Relaxed surfaces of AuCuTlP2 (Cmcm)

Miller indices refer to the conventional cell with roughly a = 3.3 Å, b = 11.3 Å, c = 10.8 Å. A slab's termination, or an adsorbate's site, needn't be the most stable one. Unless it was free, the lattice is the bulk crystal's, which may come from another functional.

A (110) slab (6 Au, 6 Cu, 12 P and 6 Tl atoms), relaxed in r2SCAN:
30
Lattice="5.8592 0 0 0 10.8709 0 0 0 23.6809" pbc="T T F"
Tl 0.312 8.153 7.237
P 2.827 5.991 7.944
P 2.827 10.315 7.944
Cu 2.772 8.153 8.525
Au 5.008 5.531 8.722
Au 5.008 10.775 8.722
P 1.389 0.482 9.262
P 1.389 4.954 9.262
Cu 1.487 2.718 9.52
Tl 4.277 2.718 9.795
Tl 4.83 8.153 10.541
Cu 1.689 8.153 11.004
P 1.816 5.933 11.175
P 1.816 10.373 11.175
Au 4.018 0 11.84
Au 4.018 5.435 11.84
P 0.361 0.498 12.506
P 0.361 4.937 12.506
Cu 0.487 2.718 12.677
Tl 3.205 2.718 13.14
Tl 3.759 8.153 13.886
Cu 0.69 8.153 14.161
P 0.787 5.917 14.419
P 0.787 10.389 14.419
Au 3.028 0.096 14.959
Au 3.028 5.339 14.959
Cu 5.264 2.718 15.156
P 5.209 0.556 15.736
P 5.209 4.88 15.736
Tl 1.864 2.718 16.444

A (110) slab with H added as an adsorbate (12 Au, 12 Cu, 1 H, 24 P and 12 Tl atoms), relaxed in r2SCAN with the first 32 atoms held:
61
Lattice="-11.7185 0 0 -5.8592 -10.8709 0 0 0 23.6809" pbc="T T F"
Tl -11.406 -2.718 5.987
Tl -5.547 -2.718 5.987
P -8.892 -4.88 6.694
P -3.033 -4.88 6.694
P -8.892 -0.556 6.694
P -3.033 -0.556 6.694
Cu -8.947 -2.718 7.275
Cu -3.087 -2.718 7.275
Au -12.57 -5.339 7.472
Au -6.711 -5.339 7.472
Au -6.711 -0.096 7.472
Au -0.851 -0.096 7.472
P -16.189 -10.389 8.012
P -10.329 -10.389 8.012
P -10.329 -5.917 8.012
P -4.47 -5.917 8.012
Cu -16.091 -8.153 8.27
Cu -10.232 -8.153 8.27
Tl -13.301 -8.153 8.545
Tl -7.442 -8.153 8.545
Tl -12.747 -2.718 9.291
Tl -6.888 -2.718 9.291
Cu -10.029 -2.718 9.754
Cu -4.17 -2.718 9.754
P -9.903 -4.937 9.925
P -4.044 -4.937 9.925
P -9.903 -0.498 9.925
P -4.044 -0.498 9.925
Au -13.56 -5.435 10.59
Au -7.701 -5.435 10.59
Au -7.701 0 10.59
Au -1.842 0 10.59
P -17.226 -10.348 11.239
P -11.353 -5.945 11.248
P -11.359 -10.369 11.252
P -5.498 -5.933 11.261
Cu -11.233 -8.156 11.416
Cu -5.354 -8.145 11.422
Tl -14.365 -8.15 11.883
Tl -8.51 -8.132 11.853
Tl -2.09 -2.77 12.567
Tl -7.962 -2.731 12.598
Cu -11.003 -2.752 12.817
Cu -5.189 -2.721 12.913
P -10.863 -0.536 13.105
P -10.903 -4.971 13.157
P -5.06 -4.944 13.17
P -5.121 -0.496 13.164
Au -14.53 -10.765 13.715
Au -8.747 -10.846 13.69
Au -14.527 -5.506 13.7
Au -8.66 -5.548 13.711
Cu -12.305 -8.147 13.914
Cu -6.342 -8.1 13.97
P -6.539 -10.296 14.267
P -12.366 -10.304 14.509
P -12.346 -5.981 14.484
P -6.474 -5.953 14.53
Tl -9.824 -8.132 15.147
Tl -15.543 -7.959 15.164
H -6.222 -10.76 15.568

A (110) slab with CO added as an adsorbate (12 Au, 1 C, 12 Cu, 1 O, 24 P and 12 Tl atoms), relaxed in r2SCAN with the first 32 atoms held:
62
Lattice="-11.7185 0 0 -5.8592 -10.8709 0 0 0 23.6809" pbc="T T F"
Tl -11.406 -2.718 5.987
Tl -5.547 -2.718 5.987
P -8.892 -4.88 6.694
P -3.033 -4.88 6.694
P -8.892 -0.556 6.694
P -3.033 -0.556 6.694
Cu -8.947 -2.718 7.275
Cu -3.087 -2.718 7.275
Au -12.57 -5.339 7.472
Au -6.711 -5.339 7.472
Au -6.711 -0.096 7.472
Au -0.851 -0.096 7.472
P -16.189 -10.389 8.012
P -10.329 -10.389 8.012
P -10.329 -5.917 8.012
P -4.47 -5.917 8.012
Cu -16.091 -8.153 8.27
Cu -10.232 -8.153 8.27
Tl -13.301 -8.153 8.545
Tl -7.442 -8.153 8.545
Tl -12.747 -2.718 9.291
Tl -6.888 -2.718 9.291
Cu -10.029 -2.718 9.754
Cu -4.17 -2.718 9.754
P -9.903 -4.937 9.925
P -4.044 -4.937 9.925
P -9.903 -0.498 9.925
P -4.044 -0.498 9.925
Au -13.56 -5.435 10.59
Au -7.701 -5.435 10.59
Au -7.701 0 10.59
Au -1.842 0 10.59
P -17.22 -10.391 11.262
P -11.356 -10.362 11.257
P -11.36 -5.915 11.262
P -5.496 -5.944 11.257
Cu -5.382 -8.166 11.445
Cu -11.241 -8.14 11.445
Tl -14.376 -8.168 11.889
Tl -8.516 -8.138 11.889
Tl -2.007 -2.718 12.639
Tl -7.911 -2.718 12.719
Cu -5.106 -2.718 12.841
P -10.942 -4.973 13.199
P -5.05 -4.941 13.156
P -10.942 -0.462 13.199
P -5.05 -0.494 13.156
Cu -11.062 -2.718 13.615
Au -14.543 -10.784 13.709
Au -8.681 -10.76 13.707
Au -14.54 -5.546 13.707
Au -8.684 -5.523 13.709
Cu -12.318 -8.252 13.932
Cu -6.459 -8.055 13.932
P -12.351 -10.409 14.523
P -6.51 -10.223 14.465
P -12.369 -6.083 14.465
P -6.491 -5.897 14.523
Tl -15.699 -8.152 15.185
Tl -9.84 -8.155 15.185
C -11.051 -2.718 15.498
O -11.067 -2.718 16.631

A (110) slab (12 Au, 12 Cu, 24 P and 12 Tl atoms), relaxed in r2SCAN with the first 32 atoms held:
60
Lattice="-11.7185 0 0 -5.8592 -10.8709 0 0 0 23.6809" pbc="T T F"
Tl -11.406 -2.718 5.987
Tl -5.547 -2.718 5.987
P -8.892 -4.88 6.694
P -3.033 -4.88 6.694
P -8.892 -0.556 6.694
P -3.033 -0.556 6.694
Cu -8.947 -2.718 7.275
Cu -3.087 -2.718 7.275
Au -12.57 -5.339 7.472
Au -6.711 -5.339 7.472
Au -6.711 -0.096 7.472
Au -0.851 -0.096 7.472
P -16.189 -10.389 8.012
P -10.329 -10.389 8.012
P -10.329 -5.917 8.012
P -4.47 -5.917 8.012
Cu -16.091 -8.153 8.27
Cu -10.232 -8.153 8.27
Tl -13.301 -8.153 8.545
Tl -7.442 -8.153 8.545
Tl -12.747 -2.718 9.291
Tl -6.888 -2.718 9.291
Cu -10.029 -2.718 9.754
Cu -4.17 -2.718 9.754
P -9.903 -4.937 9.925
P -4.044 -4.937 9.925
P -9.903 -0.498 9.925
P -4.044 -0.498 9.925
Au -13.56 -5.435 10.59
Au -7.701 -5.435 10.59
Au -7.701 0 10.59
Au -1.842 0 10.59
P -17.217 -10.372 11.254
P -11.357 -10.373 11.258
P -11.357 -5.935 11.254
P -5.498 -5.933 11.258
Cu -11.237 -8.154 11.443
Cu -5.377 -8.153 11.443
Tl -14.374 -8.159 11.885
Tl -8.515 -8.147 11.885
Tl -7.936 -2.718 12.65
Tl -2.101 -2.718 12.625
Cu -11.033 -2.718 12.906
Cu -5.154 -2.718 12.912
P -10.926 -4.954 13.165
P -5.066 -4.952 13.171
P -10.926 -0.481 13.165
P -5.066 -0.483 13.171
Au -14.542 -10.782 13.702
Au -8.684 -10.773 13.702
Au -14.543 -5.534 13.702
Au -8.683 -5.524 13.702
Cu -12.308 -8.167 13.918
Cu -6.449 -8.14 13.918
P -12.364 -10.331 14.496
P -6.506 -10.307 14.476
P -12.365 -6 14.476
P -6.505 -5.976 14.496
Tl -15.694 -8.152 15.183
Tl -9.835 -8.154 15.183
